Relaxed surfaces of NiTe (P63/mmc)

Miller indices refer to the conventional cell with roughly a = 4.0 Å, c = 5.3 Å. A slab's termination, or an adsorbate's site, needn't be the most stable one. Unless it was free, the lattice is the bulk crystal's, which may come from another functional.

A (10-10) slab (6 Ni and 6 Te atoms), relaxed in r2SCAN:
12
Lattice="4.0068 0 0 0 5.3204 0 0 0 23.5133" pbc="T T F"
Te 0 3.99 7.221
Ni 2.003 2.714 8.438
Ni 2.003 5.266 8.437
Te 0 1.329 9.345
Te 2.003 3.99 10.687
Ni 0 0 11.757
Ni 0 2.66 11.757
Te 2.003 1.33 12.827
Te 0 3.991 14.168
Ni 2.003 0.055 15.076
Ni 2.003 2.607 15.075
Te 0 1.331 16.292

A (10-10) slab with H added as an adsorbate (1 H, 12 Ni and 12 Te atoms), relaxed in r2SCAN with the first 14 atoms held:
25
Lattice="4.0068 5.3204 0 -4.0068 5.3204 0 0 0 23.5133" pbc="T T F"
Te 0 3.99 5.97
Te 0 9.31 5.97
Ni -2.003 2.714 7.188
Ni 2.003 2.714 7.188
Ni -2.003 5.266 7.186
Ni 2.003 5.266 7.186
Te 0 1.329 8.095
Te 0 6.65 8.095
Te -2.003 3.99 9.436
Te 2.003 3.99 9.436
Ni 0 0 10.507
Ni 0 2.66 10.507
Ni 0 5.32 10.507
Ni 0 7.981 10.507
Te -2.003 6.599 11.593
Te 2.003 6.702 11.593
Te 0.073 3.991 12.874
Te -0.073 9.311 12.874
Ni 2.003 5.456 13.82
Ni -2.003 7.845 13.819
Ni -2.003 2.719 13.964
Ni -2.003 5.262 13.964
H -2.003 3.99 14.956
Te 0 1.33 15.093
Te 0 6.651 15.093

A (10-10) slab with S added as an adsorbate (12 Ni, 1 S and 12 Te atoms), relaxed in r2SCAN with the first 14 atoms held:
25
Lattice="4.0068 5.3204 0 -4.0068 5.3204 0 0 0 23.5133" pbc="T T F"
Te 0 3.99 5.97
Te 0 9.31 5.97
Ni -2.003 2.714 7.188
Ni 2.003 2.714 7.188
Ni -2.003 5.266 7.186
Ni 2.003 5.266 7.186
Te 0 1.329 8.095
Te 0 6.65 8.095
Te -2.003 3.99 9.436
Te 2.003 3.99 9.436
Ni 0 0 10.507
Ni 0 2.66 10.507
Ni 0 5.32 10.507
Ni 0 7.981 10.507
Te -2.003 6.59 11.605
Te 2.003 6.711 11.605
Te 0.081 3.991 12.835
Te -0.081 9.311 12.835
Ni 2.003 5.412 13.804
Ni -2.003 7.889 13.804
Ni -2.003 2.666 13.964
Ni -2.003 5.315 13.966
Te 0 1.33 15.077
Te 0 6.651 15.077
S -2.003 3.989 15.689
